Relaxed structures from a DFT study of a Si dangling bond (backed by two O and one Si) near the interface of SiO2 on Si(110)

They can include metastable forms and reference structures, such as a clean host or a free molecule. Learned potentials proposed many of the starting structures, and made any amorphous part.

A reaction's end (H6O73Si152, charge +1, net moment 1 μB), relaxed in r2SCAN:
231
Lattice="10.8886 0 0 0 11.5491 0 -0.1241 0.8352 31.0585" pbc="T T T"
Si 1.533 4.102 0.532
Si 1.508 0.319 0.605
Si 7.933 2.161 0.62
Si 7.967 6.082 0.636
Si 2.875 6.051 0.676
Si 1.445 7.902 0.671
Si 2.731 9.872 0.697
Si 6.64 0.209 0.829
Si 2.914 2.202 0.76
Si 6.678 4.134 0.842
Si 8.081 9.926 0.804
Si 6.699 8.037 0.859
Si 9.51 2.2 2.425
Si 0.037 4.115 2.429
Si 9.528 6.04 2.444
Si 0.02 0.299 2.485
Si 0.001 7.958 2.547
Si 9.552 9.909 2.617
Si 4.079 6.042 2.694
Si 4 9.885 2.686
Si 5.353 0.249 2.757
Si 4.058 2.206 2.783
Si 5.405 4.119 2.775
Si 5.388 7.995 2.773
Si 8.19 2.194 4.441
Si 8.193 6.04 4.447
Si 1.299 0.281 4.498
Si 1.293 4.125 4.468
Si 2.658 6.042 4.55
Si 1.305 7.963 4.524
Si 8.185 9.899 4.549
Si 6.823 0.27 4.569
Si 2.64 2.204 4.61
Si 6.841 4.119 4.589
Si 6.835 7.969 4.594
Si 2.64 9.896 4.571
Si 10.857 0.272 6.445
Si 9.502 2.193 6.41
Si 10.851 4.123 6.418
Si 9.5 6.047 6.416
Si 5.427 0.274 6.47
Si 4.061 2.2 6.484
Si 5.435 4.119 6.479
Si 4.062 6.039 6.451
Si 5.427 7.967 6.483
Si 10.857 7.966 6.46
Si 4.06 9.896 6.461
Si 9.509 9.895 6.482
Si 8.136 2.194 8.343
Si 1.338 4.119 8.347
Si 8.131 6.047 8.345
Si 1.346 0.269 8.366
Si 6.774 0.27 8.395
Si 2.701 2.196 8.396
Si 6.778 4.118 8.4
Si 2.705 6.041 8.376
Si 1.349 7.966 8.373
Si 6.771 7.969 8.413
Si 2.707 9.893 8.393
Si 8.131 9.893 8.391
Si 4.052 2.193 10.318
Si 9.504 2.191 10.265
Si -0.028 4.121 10.272
Si 5.414 4.117 10.319
Si 4.058 6.043 10.305
Si 9.502 6.047 10.26
Si -0.019 7.968 10.296
Si 5.416 7.97 10.342
Si 4.055 9.891 10.331
Si 9.508 9.889 10.3
Si -0.024 11.814 10.289
Si 5.413 11.817 10.316
Si 2.674 2.188 12.224
Si 8.14 2.187 12.189
Si 1.328 4.125 12.206
Si 6.784 4.115 12.229
Si 2.696 6.046 12.223
Si 8.138 6.046 12.18
Si 1.333 7.968 12.234
Si 8.152 9.891 12.224
Si 1.324 11.808 12.227
Si 6.784 11.806 12.225
Si 6.783 7.978 12.267
Si 2.694 9.893 12.262
Si 4.062 2.17 14.117
Si 9.51 2.183 14.099
Si -0.034 4.111 14.131
Si 5.4 4.097 14.138
Si 9.492 6.043 14.096
Si 4.086 6.062 14.127
Si 5.421 11.814 14.146
Si -0.045 7.971 14.155
Si 5.42 7.991 14.206
Si 4.037 9.898 14.213
Si 9.49 9.893 14.163
Si -0.026 11.811 14.161
Si 7.999 6.029 15.912
Si 8.198 2.188 16.032
Si 1.462 4.098 15.961
Si 2.735 6.047 16.035
Si 2.773 2.153 16.063
Si 6.739 4.057 16.067
Si 1.322 7.951 16.079
Si 8.088 9.899 16.061
Si 1.327 11.844 16.097
Si 6.767 11.838 16.076
Si 6.691 7.994 16.209
Si 2.679 9.896 16.176
Si 9.372 5.723 17.734
H 9.516 7.353 17.838
Si 9.614 2.347 17.94
Si 0.218 4.184 17.892
Si 4.089 2.155 18.024
Si 5.423 4.078 18.043
Si 4.027 5.976 17.99
Si -0.038 8.186 18.026
Si 9.422 10.081 17.967
Si 5.44 11.779 18.024
Si -0.007 11.889 18.05
Si 5.282 7.928 18.182
Si 3.972 9.952 18.184
O 8.512 5.428 19.08
H 3.171 2.166 19.203
O 8.57 2.708 19.164
O 0.969 4.366 19.349
O 3.068 5.959 19.327
O 6.425 11.706 19.34
O 6.323 4.054 19.438
O 8.552 10.119 19.363
O 0.862 11.637 19.424
O 6.097 7.66 19.604
O 3.076 10.231 19.556
Si 7.905 4.066 19.752
Si 1.91 5.342 20.256
Si 7.433 10.859 20.276
Si 0.259 7.923 20.354
Si 1.748 10.677 20.39
O 1.051 6.593 20.835
O 0.989 9.296 20.801
Si 6.109 8.182 21.135
O 6.671 9.7 21.101
O 8.305 4.127 21.281
O 8.091 11.906 21.308
O 2.515 4.518 21.481
O 4.624 8.225 21.79
O 1.969 11.475 21.755
O 6.985 7.2 22.094
O 3.124 2.107 22.378
O 4.972 3.998 22.375
Si 3.382 3.694 22.549
Si 8.751 4.617 22.742
Si 7.718 0.849 22.809
O 6.633 2.037 22.801
O 9.206 6.184 22.772
Si 2.107 0.995 22.966
O 9.993 3.739 23.247
Si 8.112 7.281 23.28
O 0.733 1.714 23.427
Si 6.104 3.434 23.407
Si 4.448 8.345 23.404
O 8.424 8.876 23.432
O 9.06 1.29 23.56
O 7.39 4.401 23.61
O 7.032 11.176 23.576
O 3.209 9.292 23.77
Si 10.235 2.307 23.977
O 4.129 6.867 24.004
O 5.832 8.931 24.022
O 2.953 4.058 24.073
Si 7.239 9.72 24.199
O 2.702 11.784 24.263
O 0.788 10.098 24.602
O 5.362 3.287 24.846
O 7.851 6.852 24.835
H 0.338 9.265 24.757
Si 2.386 10.273 24.769
Si 3.912 3.806 25.369
Si 3.623 6.706 25.543
O 10.146 2.545 25.58
O 2.019 6.965 25.633
O 7.608 9.92 25.757
O 10.306 7.174 25.915
O 9.097 4.892 26.124
O 4.018 5.243 26.113
Si 8.83 6.486 26.082
H 6.728 0.716 26.287
O 3.273 2.683 26.316
O 2.853 10.018 26.3
O 4.385 7.86 26.363
Si 9.476 3.446 26.75
Si 0.824 7.03 26.719
Si 6.786 10.892 26.785
O 5.306 10.303 26.936
Si 4.08 9.289 27.066
O 8.132 2.806 27.398
O 8.144 7.045 27.428
O 1.373 1.299 27.573
Si 2.652 2.267 27.738
O 0.893 5.736 27.654
O 1.036 8.29 27.692
O 10.479 3.579 28.014
O 7.481 10.845 28.243
O 9.864 12.014 28.344
O 2.182 3.614 28.513
O 9.698 9.411 28.493
O 3.74 1.464 28.631
Si 0.805 4.455 28.612
O 3.872 8.911 28.627
O 7.372 4.954 28.7
Si 0.541 12.114 28.747
O 5.928 2.832 28.842
Si 7.448 3.355 28.764
Si 7.418 6.553 28.78
O 5.912 7.148 28.858
Si 0.371 9.171 28.856
O 1.12 10.608 28.921
Si 8.94 10.789 28.886
Si 4.766 7.999 29.63
Si 4.811 2.045 29.693
O 8.301 2.913 30.084
O 8.299 6.981 30.086
O 0.672 1.329 30.173
O 0.566 4.879 30.155
O 0.482 8.499 30.319
O 3.764 7 30.424
O 5.539 0.882 30.546
O 8.868 10.869 30.494
H 3.55 10.705 30.616
O 4.018 3.027 30.706
O 5.52 8.996 30.651
H 5.592 5.034 30.771

A reaction's end (H6O73Si152, charge +1, net moment 1 μB), relaxed in r2SCAN:
231
Lattice="10.8886 0 0 0 11.5491 0 -0.1241 0.8352 31.0585" pbc="T T T"
Si 1.524 4.096 0.521
Si 1.504 0.317 0.597
Si 7.931 2.156 0.613
Si 7.963 6.081 0.629
Si 2.872 6.043 0.668
Si 1.439 7.898 0.659
Si 2.729 9.866 0.69
Si 6.629 0.209 0.825
Si 2.914 2.199 0.754
Si 6.675 4.133 0.836
Si 6.689 8.038 0.848
Si 8.076 9.926 0.794
Si 9.505 2.2 2.421
Si 0.035 4.112 2.422
Si 9.522 6.041 2.441
Si 0.02 0.294 2.481
Si 0.001 7.955 2.542
Si 9.545 9.909 2.611
Si 4.072 6.043 2.689
Si 3.992 9.884 2.681
Si 5.349 0.245 2.756
Si 4.053 2.208 2.78
Si 5.406 4.115 2.772
Si 5.388 7.991 2.769
Si 8.189 2.19 4.436
Si 8.193 6.038 4.447
Si 1.295 0.282 4.494
Si 1.288 4.127 4.462
Si 2.659 6.038 4.549
Si 1.299 7.965 4.523
Si 8.186 9.895 4.547
Si 6.817 0.271 4.569
Si 2.641 2.201 4.61
Si 6.836 4.122 4.59
Si 6.829 7.972 4.594
Si 2.641 9.891 4.572
Si 10.859 0.268 6.446
Si 9.498 2.197 6.408
Si 10.854 4.12 6.415
Si 9.496 6.051 6.42
Si 5.428 0.271 6.474
Si 4.057 2.204 6.488
Si 5.437 4.117 6.483
Si 4.057 6.044 6.455
Si 5.429 7.964 6.487
Si 10.859 7.962 6.465
Si 4.055 9.899 6.465
Si 9.506 9.898 6.484
Si 8.14 2.191 8.346
Si 1.334 4.125 8.349
Si 1.341 0.276 8.373
Si 6.772 0.274 8.399
Si 2.704 2.195 8.404
Si 6.776 4.124 8.407
Si 2.707 6.04 8.382
Si 8.137 6.044 8.354
Si 1.342 7.972 8.387
Si 6.769 7.974 8.419
Si 2.708 9.891 8.402
Si 8.137 9.89 8.398
Si 4.053 2.2 10.33
Si 9.501 2.197 10.273
Si -0.025 4.121 10.277
Si 5.42 4.117 10.33
Si 4.056 6.05 10.315
Si 9.499 6.055 10.279
Si -0.015 7.967 10.318
Si 4.053 9.898 10.342
Si 9.505 9.896 10.313
Si -0.02 11.814 10.302
Si 5.418 11.815 10.325
Si 5.421 7.969 10.351
Si 2.682 2.191 12.24
Si 8.142 2.189 12.201
Si 1.328 4.131 12.209
Si 6.784 4.126 12.245
Si 2.699 6.047 12.233
Si 8.146 6.049 12.207
Si 8.158 9.891 12.242
Si 1.326 11.815 12.241
Si 6.784 11.812 12.238
Si 1.332 7.976 12.263
Si 6.782 7.984 12.281
Si 2.699 9.893 12.277
Si 4.066 2.183 14.137
Si 9.517 2.192 14.105
Si -0.026 4.119 14.132
Si 4.08 6.067 14.142
Si 9.497 6.059 14.129
Si 5.412 4.108 14.162
Si -0.02 7.971 14.202
Si 5.418 7.989 14.217
Si 4.034 9.902 14.232
Si 9.496 9.89 14.181
Si -0.023 11.811 14.174
Si 5.419 11.816 14.157
Si 8.209 2.197 16.037
Si 1.454 4.105 15.966
Si 8.072 6.047 15.994
Si 2.714 6.062 16.038
Si 2.768 2.16 16.081
Si 6.779 4.093 16.072
Si 8.079 9.9 16.064
Si 1.32 11.847 16.116
Si 6.782 11.853 16.067
Si 1.296 7.966 16.173
Si 6.704 7.986 16.201
Si 2.669 9.895 16.186
Si 9.497 5.938 17.82
Si 9.628 2.326 17.943
Si 0.17 4.189 17.871
Si 4.115 2.177 18.028
Si 5.448 4.107 18.033
Si 4.023 5.984 17.981
Si 10.679 7.957 18.024
Si 9.416 9.957 17.971
Si 5.459 11.795 18.013
Si -0.051 11.817 18.055
Si 5.283 7.935 18.169
Si 3.992 9.973 18.172
O 8.575 2.761 19.137
O 8.577 5.515 19.128
H 3.205 2.177 19.212
O 0.997 4.333 19.303
O 3.077 5.954 19.323
O 6.438 11.71 19.332
O 6.361 4.134 19.412
O 8.528 10.078 19.358
O 0.863 11.604 19.406
O 6.092 7.664 19.594
O 3.132 10.286 19.552
Si 7.949 4.141 19.725
Si 1.897 5.328 20.226
Si 0.277 7.92 20.318
Si 7.432 10.842 20.266
Si 1.771 10.66 20.369
O 1.02 6.555 20.805
O 1.066 9.264 20.764
H 9.841 7.954 20.961
Si 6.102 8.18 21.125
O 6.649 9.703 21.104
O 8.304 4.129 21.273
O 8.099 11.882 21.304
O 2.507 4.504 21.458
O 1.965 11.465 21.741
O 4.617 8.213 21.783
O 6.978 7.199 22.091
O 3.118 2.098 22.376
O 4.964 3.988 22.36
Si 3.371 3.688 22.526
Si 8.745 4.605 22.734
Si 7.714 0.837 22.795
O 6.623 2.02 22.779
O 9.195 6.169 22.801
Si 2.099 0.981 22.949
O 9.989 3.728 23.244
Si 8.1 7.272 23.278
O 0.726 1.697 23.422
Si 6.098 3.418 23.385
Si 4.438 8.336 23.392
O 8.411 8.867 23.442
O 9.048 1.283 23.559
O 7.385 4.378 23.606
O 7.026 11.172 23.578
O 3.19 9.27 23.764
Si 10.229 2.295 23.964
O 4.128 6.859 24.001
O 5.812 8.934 24.025
O 2.946 4.056 24.055
Si 7.224 9.714 24.196
O 2.691 11.77 24.255
O 0.773 10.081 24.609
H 0.343 9.224 24.653
O 5.354 3.27 24.828
O 7.827 6.848 24.839
Si 2.373 10.26 24.755
Si 3.907 3.797 25.344
Si 3.619 6.693 25.535
O 10.142 2.534 25.573
O 2.015 6.954 25.631
O 7.586 9.915 25.759
O 10.296 7.162 25.906
O 9.086 4.885 26.124
O 4.013 5.229 26.103
Si 8.818 6.479 26.07
H 6.691 0.712 26.281
O 3.267 2.678 26.303
O 2.848 10.008 26.29
O 4.378 7.843 26.37
Si 9.472 3.437 26.735
Si 0.815 7.026 26.707
Si 6.767 10.889 26.781
O 5.295 10.289 26.966
Si 4.067 9.275 27.059
O 8.13 2.799 27.397
O 8.146 7.038 27.427
O 1.374 1.293 27.569
Si 2.65 2.267 27.723
O 0.883 5.742 27.66
O 1.021 8.289 27.683
O 10.476 3.572 28.005
O 7.474 10.862 28.238
O 9.863 12.017 28.341
O 2.178 3.611 28.506
O 9.687 9.413 28.498
O 3.737 1.468 28.626
Si 0.798 4.45 28.6
O 3.851 8.894 28.625
O 7.377 4.95 28.716
Si 0.54 12.111 28.739
O 5.931 2.831 28.849
Si 7.452 3.351 28.759
Si 7.419 6.55 28.774
Si 0.362 9.168 28.846
O 5.911 7.142 28.861
O 1.113 10.604 28.926
Si 8.932 10.796 28.876
Si 4.758 7.991 29.62
Si 4.807 2.045 29.685
O 8.303 2.906 30.084
O 0.56 4.864 30.149
O 8.296 6.985 30.084
O 0.669 1.325 30.169
O 0.477 8.493 30.312
O 3.765 6.988 30.425
O 5.527 0.879 30.547
O 8.859 10.882 30.488
O 5.507 8.991 30.646
H 3.551 10.706 30.611
O 4.018 3.027 30.705
H 5.586 5.026 30.769

A reaction's end (H6O73Si152, charge +1, net moment 1 μB), relaxed in r2SCAN:
231
Lattice="10.8886 0 0 0 11.5491 0 -0.1241 0.8352 31.0585" pbc="T T T"
Si 1.533 4.099 0.531
Si 1.507 0.316 0.605
Si 7.931 2.156 0.618
Si 7.967 6.078 0.635
Si 2.874 6.048 0.679
Si 1.444 7.898 0.673
Si 2.73 9.868 0.697
Si 6.638 0.205 0.829
Si 2.914 2.199 0.758
Si 6.678 4.13 0.841
Si 8.079 9.923 0.806
Si 6.699 8.033 0.859
Si 9.51 2.197 2.423
Si 0.036 4.112 2.428
Si 9.528 6.036 2.443
Si 0.02 0.296 2.486
Si 0.001 7.955 2.549
Si 9.552 9.906 2.618
Si 4.079 6.039 2.695
Si 3.999 9.882 2.686
Si 5.352 0.247 2.757
Si 4.058 2.203 2.781
Si 5.405 4.115 2.775
Si 5.389 7.992 2.773
Si 8.19 2.191 4.439
Si 8.193 6.038 4.448
Si 1.299 0.278 4.498
Si 1.293 4.123 4.466
Si 2.658 6.039 4.55
Si 1.305 7.96 4.525
Si 8.186 9.897 4.549
Si 6.823 0.267 4.568
Si 2.641 2.202 4.609
Si 6.842 4.116 4.588
Si 6.836 7.967 4.593
Si 2.641 9.894 4.571
Si 10.858 0.27 6.445
Si 9.503 2.191 6.408
Si 10.852 4.121 6.416
Si 4.063 6.037 6.449
Si 9.5 6.045 6.418
Si 5.428 0.272 6.468
Si 4.062 2.198 6.482
Si 5.436 4.117 6.478
Si 5.428 7.965 6.482
Si 10.857 7.963 6.461
Si 4.061 9.894 6.46
Si 9.511 9.893 6.482
Si 8.137 2.193 8.341
Si 1.34 4.118 8.344
Si 8.132 6.046 8.347
Si 1.349 0.267 8.366
Si 6.775 0.269 8.393
Si 2.703 2.195 8.394
Si 6.779 4.117 8.4
Si 2.707 6.04 8.373
Si 1.35 7.964 8.374
Si 6.771 7.968 8.412
Si 2.709 9.891 8.392
Si 8.132 9.892 8.39
Si 4.054 2.193 10.317
Si 9.508 2.188 10.261
Si -0.029 4.122 10.266
Si 5.416 4.117 10.319
Si 4.059 6.043 10.303
Si 9.502 6.048 10.264
Si -0.016 7.966 10.297
Si 5.418 7.969 10.342
Si 4.057 9.89 10.331
Si 9.512 9.888 10.297
Si -0.02 11.813 10.29
Si 5.415 11.816 10.314
Si 2.673 2.196 12.22
Si 8.145 2.185 12.184
Si 1.324 4.127 12.198
Si 6.792 4.114 12.226
Si 2.695 6.045 12.218
Si 8.143 6.045 12.19
Si 1.333 7.971 12.237
Si 8.156 9.888 12.22
Si 1.329 11.809 12.229
Si 6.789 11.805 12.222
Si 6.787 7.975 12.266
Si 2.697 9.892 12.262
Si 4.063 2.182 14.107
Si 9.511 2.187 14.096
Si -0.03 4.114 14.126
Si 5.424 4.099 14.143
Si 4.098 6.049 14.111
Si 9.492 6.045 14.111
Si 5.403 11.823 14.126
Si -0.038 7.963 14.165
Si 5.422 7.982 14.204
Si 4.041 9.893 14.213
Si 9.496 9.893 14.16
Si -0.028 11.814 14.162
Si 8.197 2.2 16.027
Si 1.459 4.088 15.955
Si 2.753 6.026 16.015
Si 8.073 6.05 15.983
Si 7.993 9.923 15.986
Si 2.776 2.155 16.055
Si 6.768 4.096 16.076
Si 1.355 7.935 16.074
Si 1.339 11.831 16.091
Si 6.724 11.886 16.064
Si 6.684 7.971 16.211
Si 2.687 9.885 16.177
Si 9.494 5.815 17.797
H 9.79 8.746 17.814
Si 9.616 2.308 17.934
Si 0.2 4.122 17.874
Si 9.232 10.259 17.906
Si 4.082 2.189 18.02
Si 5.444 4.099 18.044
Si 4.018 5.975 17.99
Si 0.019 7.65 18.018
Si 5.408 11.807 18.027
Si 0.011 11.857 18.048
Si 5.274 7.928 18.184
Si 3.977 9.957 18.182
O 8.581 5.462 19.122
H 3.158 2.198 19.195
O 8.584 2.719 19.151
O 0.97 4.306 19.335
O 3.024 5.952 19.304
O 8.469 10.194 19.333
O 6.361 4.093 19.422
O 0.839 11.563 19.427
O 6.354 11.752 19.377
O 6.092 7.669 19.605
O 3.105 10.246 19.567
Si 7.947 4.096 19.739
Si 1.894 5.29 20.245
Si 0.292 7.877 20.346
Si 7.363 10.899 20.301
Si 1.762 10.64 20.396
O 1.041 9.236 20.789
O 1.03 6.524 20.863
Si 6.098 8.181 21.138
O 6.644 9.709 21.11
O 8.311 4.101 21.283
O 8.061 11.921 21.324
O 2.531 4.472 21.456
O 4.614 8.214 21.794
O 1.949 11.453 21.757
O 6.982 7.204 22.092
O 3.134 2.076 22.381
O 4.975 3.982 22.377
Si 3.387 3.666 22.544
Si 8.753 4.611 22.735
Si 7.714 0.85 22.837
O 6.625 2.03 22.844
O 9.203 6.18 22.762
Si 2.102 0.977 22.966
O 9.995 3.738 23.254
Si 8.111 7.274 23.276
O 0.735 1.711 23.423
Si 6.105 3.44 23.422
Si 4.443 8.334 23.409
O 8.422 8.87 23.434
O 9.066 1.285 23.568
O 7.393 4.405 23.608
O 7.037 11.168 23.595
O 3.202 9.277 23.776
Si 10.24 2.306 23.98
O 4.127 6.856 24.01
O 5.827 8.924 24.023
O 2.949 4.04 24.063
Si 7.237 9.706 24.209
O 2.688 11.766 24.267
O 0.778 10.075 24.608
O 7.849 6.845 24.832
H 0.33 9.241 24.767
Si 2.375 10.255 24.775
O 5.362 3.308 24.861
Si 3.899 3.803 25.369
Si 3.611 6.703 25.546
O 10.153 2.543 25.584
O 2.009 6.975 25.629
O 7.601 9.898 25.769
O 10.299 7.173 25.916
O 9.097 4.888 26.126
O 3.986 5.238 26.12
Si 8.825 6.481 26.081
O 3.265 2.672 26.312
O 2.846 10.008 26.306
H 6.73 12.251 26.286
O 4.38 7.853 26.367
Si 0.818 7.027 26.719
Si 9.476 3.442 26.751
Si 6.782 10.879 26.791
O 5.3 10.297 26.942
Si 4.074 9.281 27.071
O 8.132 2.8 27.397
O 8.137 7.04 27.426
O 1.369 1.291 27.574
O 0.895 5.728 27.645
Si 2.649 2.259 27.737
O 1.029 8.283 27.699
O 10.477 3.576 28.018
O 7.475 10.839 28.249
O 9.86 12.008 28.345
O 2.181 3.607 28.511
O 9.693 9.405 28.497
O 3.738 1.458 28.629
Si 0.806 4.452 28.61
O 3.866 8.904 28.631
O 7.37 4.948 28.698
Si 0.537 12.109 28.749
O 5.926 2.825 28.839
Si 7.447 3.349 28.762
Si 7.415 6.547 28.78
O 5.909 7.143 28.858
Si 0.365 9.165 28.861
O 1.114 10.602 28.925
Si 8.936 10.784 28.889
Si 4.764 7.993 29.633
Si 4.809 2.039 29.69
O 8.299 2.908 30.082
O 8.297 6.975 30.084
O 0.668 1.324 30.174
O 0.57 4.88 30.151
O 0.477 8.494 30.324
O 3.764 6.994 30.427
O 5.537 0.877 30.545
O 8.868 10.867 30.497
H 3.549 10.7 30.615
O 4.017 3.023 30.703
O 5.519 8.992 30.651
H 5.591 5.029 30.771

A reaction's end (H6O73Si152, charge +1, net moment 1 μB), relaxed in HSE06:
231
Lattice="10.8886 0 0 0 11.5491 0 -0.1241 0.8352 31.0585" pbc="T T T"
Si 1.527 4.093 0.534
Si 1.512 0.314 0.628
Si 7.931 2.162 0.641
Si 7.96 6.084 0.645
Si 2.871 6.044 0.681
Si 1.442 7.898 0.681
Si 2.731 9.864 0.724
Si 6.625 0.217 0.847
Si 2.915 2.199 0.779
Si 8.063 9.93 0.809
Si 6.676 4.136 0.862
Si 6.684 8.037 0.865
Si 9.506 2.202 2.442
Si 0.033 4.114 2.433
Si 0.017 0.295 2.5
Si 9.521 6.041 2.454
Si -0.003 7.955 2.556
Si 9.543 9.91 2.619
Si 4.073 6.043 2.703
Si 3.995 9.885 2.708
Si 5.347 0.248 2.778
Si 4.058 2.211 2.8
Si 5.407 4.119 2.794
Si 5.385 7.991 2.786
Si 1.295 0.284 4.507
Si 8.189 2.192 4.45
Si 1.287 4.13 4.469
Si 8.194 6.039 4.457
Si 1.298 7.966 4.532
Si 6.82 0.272 4.582
Si 2.639 2.203 4.622
Si 6.839 4.125 4.607
Si 2.657 6.039 4.558
Si 6.831 7.972 4.604
Si 2.639 9.892 4.59
Si 8.187 9.896 4.554
Si 9.5 2.199 6.416
Si 10.854 4.12 6.421
Si 9.498 6.053 6.426
Si 5.428 0.272 6.481
Si 10.859 0.268 6.454
Si 4.058 2.205 6.493
Si 5.436 4.118 6.491
Si 4.057 6.046 6.459
Si 5.429 7.965 6.494
Si 10.859 7.963 6.472
Si 4.056 9.9 6.475
Si 9.507 9.899 6.488
Si 8.141 2.192 8.349
Si 1.336 4.127 8.349
Si 1.342 0.277 8.375
Si 6.773 0.276 8.402
Si 2.704 2.196 8.405
Si 6.777 4.126 8.41
Si 2.708 6.041 8.383
Si 8.137 6.045 8.355
Si 1.344 7.974 8.389
Si 6.77 7.975 8.422
Si 2.71 9.891 8.406
Si 8.137 9.89 8.399
Si 4.054 2.201 10.326
Si 9.503 2.199 10.27
Si -0.025 4.121 10.273
Si 5.421 4.118 10.328
Si 4.057 6.052 10.312
Si 9.501 6.056 10.275
Si -0.014 7.968 10.315
Si 4.055 9.899 10.342
Si 9.507 9.897 10.309
Si -0.02 11.814 10.299
Si 5.419 11.816 10.324
Si 5.423 7.969 10.351
Si 2.681 2.191 12.231
Si 8.143 2.19 12.193
Si 1.33 4.133 12.201
Si 6.786 4.128 12.236
Si 2.699 6.048 12.226
Si 8.147 6.05 12.198
Si 8.159 9.891 12.235
Si 1.328 11.815 12.233
Si 6.787 11.813 12.232
Si 1.334 7.978 12.255
Si 6.784 7.985 12.276
Si 2.701 9.893 12.271
Si 4.069 2.183 14.121
Si 9.521 2.192 14.091
Si -0.025 4.12 14.121
Si 5.411 4.109 14.146
Si 4.082 6.07 14.13
Si 9.5 6.061 14.115
Si 5.419 11.816 14.146
Si -0.019 7.972 14.188
Si 5.419 7.99 14.209
Si 4.037 9.902 14.222
Si 9.498 9.89 14.17
Si -0.022 11.811 14.161
Si 1.462 4.105 15.947
Si 8.211 2.196 16.019
Si 6.787 4.093 16.044
Si 2.716 6.064 16.024
Si 8.07 6.05 15.973
Si 8.077 9.901 16.049
Si 2.773 2.16 16.061
Si 1.325 11.847 16.096
Si 6.784 11.853 16.052
Si 1.296 7.966 16.155
Si 6.702 7.987 16.193
Si 2.668 9.894 16.169
Si 0.175 4.193 17.848
Si 9.499 5.937 17.792
Si 9.637 2.33 17.917
Si 4.125 2.177 17.999
Si 5.46 4.103 17.999
Si 4.032 5.975 17.962
Si 10.672 7.96 17.999
Si 9.416 9.965 17.953
Si -0.047 11.822 18.03
Si 5.458 11.79 17.995
Si 5.276 7.935 18.162
Si 3.985 9.975 18.157
O 8.595 2.761 19.117
O 8.583 5.508 19.096
H 3.217 2.186 19.182
O 0.996 4.338 19.279
O 3.097 5.917 19.306
O 8.537 10.102 19.34
O 6.429 11.698 19.315
O 6.375 4.123 19.372
O 0.863 11.614 19.381
O 3.123 10.297 19.532
O 6.074 7.668 19.59
Si 7.958 4.137 19.696
Si 1.902 5.322 20.204
Si 7.431 10.846 20.25
Si 0.281 7.92 20.286
Si 1.761 10.668 20.346
O 1.055 9.27 20.725
O 1.043 6.566 20.765
H 9.848 7.935 20.933
Si 6.107 8.181 21.12
O 6.663 9.697 21.082
O 8.303 4.133 21.244
O 8.08 11.889 21.293
O 2.487 4.505 21.45
O 1.933 11.461 21.727
O 4.629 8.221 21.789
O 6.982 7.205 22.086
O 4.935 3.958 22.344
O 3.068 2.095 22.356
Si 3.342 3.677 22.515
Si 8.722 4.598 22.713
Si 7.695 0.825 22.788
O 6.606 2.007 22.784
O 9.181 6.156 22.793
Si 2.063 0.974 22.937
O 9.949 3.709 23.238
Si 8.098 7.264 23.279
O 0.691 1.682 23.42
Si 6.073 3.408 23.369
Si 4.447 8.338 23.395
O 8.416 8.855 23.443
O 9.022 1.265 23.564
O 7.351 4.38 23.566
O 7.012 11.152 23.556
O 3.215 9.29 23.762
Si 10.197 2.284 23.964
O 2.931 4.044 24.046
O 4.107 6.87 24.002
O 5.828 8.91 24.031
Si 7.231 9.705 24.19
O 2.671 11.775 24.24
H 0.388 9.188 24.608
O 0.794 10.054 24.622
O 5.339 3.271 24.815
O 7.838 6.841 24.841
Si 2.389 10.265 24.754
Si 3.894 3.795 25.333
Si 3.605 6.696 25.534
O 10.113 2.532 25.571
O 2.003 6.955 25.646
O 7.6 9.927 25.745
O 10.292 7.147 25.936
O 9.067 4.879 26.135
O 4 5.228 26.084
Si 8.812 6.472 26.083
H 6.682 0.71 26.274
O 3.261 2.683 26.303
O 2.879 10.024 26.284
O 4.367 7.837 26.373
Si 9.468 3.438 26.744
Si 0.811 7.031 26.729
Si 6.781 10.889 26.773
O 5.322 10.267 26.97
Si 4.082 9.272 27.061
O 8.141 2.802 27.433
O 8.132 7.03 27.436
O 1.391 1.293 27.601
Si 2.661 2.276 27.73
O 0.896 5.76 27.693
O 1.016 8.299 27.695
O 10.492 3.586 27.992
O 7.5 10.873 28.22
O 9.884 12.018 28.374
O 2.187 3.62 28.504
O 9.697 9.42 28.529
O 3.759 1.492 28.627
Si 0.809 4.455 28.608
O 3.868 8.895 28.626
O 7.382 4.953 28.743
Si 7.465 3.358 28.793
Si 7.416 6.55 28.791
Si 0.559 12.109 28.768
O 5.946 2.841 28.889
O 5.908 7.134 28.88
Si 0.37 9.173 28.866
O 1.126 10.602 28.949
Si 8.94 10.803 28.89
Si 4.758 7.991 29.631
Si 4.811 2.058 29.706
O 8.312 2.922 30.119
O 8.287 6.987 30.103
O 0.689 1.314 30.199
O 0.572 4.849 30.162
O 0.492 8.499 30.33
O 3.758 7 30.437
O 8.829 10.886 30.497
O 5.52 0.893 30.574
H 3.556 10.704 30.648
O 4.009 3.029 30.722
O 5.508 8.982 30.662
H 5.583 5.025 30.799
